Relaxed crystal structures

CaPb3Br8 (R-3m), relaxed in r2SCAN+rVV10:
{"group": "R-3m", "cell": {"a": 4.352, "c": 75.468}, "sites": [["Ca", "3a", 0, 0, 0], ["Pb", "3b", 0, 0, 0.5], ["Pb", "6c", 0, 0, 0.4156], ["Br", "6c", 0, 0, 0.0597], ["Br", "6c", 0, 0, 0.1441], ["Br", "6c", 0, 0, 0.2285], ["Br", "6c", 0, 0, 0.3136]]}

CaPb3Br8 (Pm-3m), relaxed in r2SCAN+rVV10:
{"group": "Pm-3m", "cell": {"a": 7.258}, "sites": [["Ca", "1a", 0, 0, 0], ["Pb", "3c", 0, 0.5, 0.5], ["Br", "8g", 0.2462, 0.2462, 0.2462]]}

Ba3CaBr8 (P-43m), relaxed in r2SCAN+rVV10:
{"group": "P-43m", "cell": {"a": 7.555}, "sites": [["Ca", "1a", 0, 0, 0], ["Ba", "3c", 0, 0.5, 0.5], ["Br", "4e", 0.2248, 0.2248, 0.2248], ["Br", "4e", 0.7379, 0.7379, 0.7379]]}

CaPb3Br8 (P-43m), relaxed in r2SCAN+rVV10:
{"group": "P-43m", "cell": {"a": 7.284}, "sites": [["Ca", "1a", 0, 0, 0], ["Pb", "3c", 0, 0.5, 0.5], ["Br", "4e", 0.2292, 0.2292, 0.2292], ["Br", "4e", 0.7313, 0.7313, 0.7313]]}

CaPb2Br6 (P-62m), relaxed in r2SCAN+rVV10:
{"group": "P-62m", "cell": {"a": 8.106, "c": 4.419}, "sites": [["Ca", "1b", 0, 0, 0.5], ["Pb", "2c", "1/3", "2/3", 0], ["Br", "3f", 0.2505, 0, 0], ["Br", "3g", 0.5944, 0, 0.5]]}

Ra2CaBr6 (P-62m), relaxed in r2SCAN+rVV10:
{"group": "P-62m", "cell": {"a": 8.602, "c": 4.524}, "sites": [["Ca", "1b", 0, 0, 0.5], ["Ra", "2c", "1/3", "2/3", 0], ["Br", "3f", 0.2382, 0, 0], ["Br", "3g", 0.5935, 0, 0.5]]}

Tl4CaBr6 (C2/m), relaxed in r2SCAN+rVV10:
{"group": "C2/m", "cell": {"a": 8.434, "b": 12.791, "c": 7.775, "beta": 106.44}, "sites": [["Ca", "2a", 0, 0, 0], ["Tl", "4g", 0, 0.3528, 0], ["Tl", "4h", 0, 0.1905, 0.5], ["Br", "4i", 0.8091, 0, 0.2588], ["Br", "8j", 0.2123, 0.1588, 0.2111]]}

Sr3CaBr8 (Pm-3m), relaxed in r2SCAN+rVV10:
{"group": "Pm-3m", "cell": {"a": 7.287}, "sites": [["Ca", "1a", 0, 0, 0], ["Sr", "3c", 0, 0.5, 0.5], ["Br", "8g", 0.2462, 0.2462, 0.2462]]}

Ba3CaBr8 (P-43m), relaxed in r2SCAN:
{"group": "P-43m", "cell": {"a": 7.632}, "sites": [["Ca", "1a", 0, 0, 0], ["Ba", "3c", 0, 0.5, 0.5], ["Br", "4e", 0.2206, 0.2206, 0.2206], ["Br", "4e", 0.7308, 0.7308, 0.7308]]}
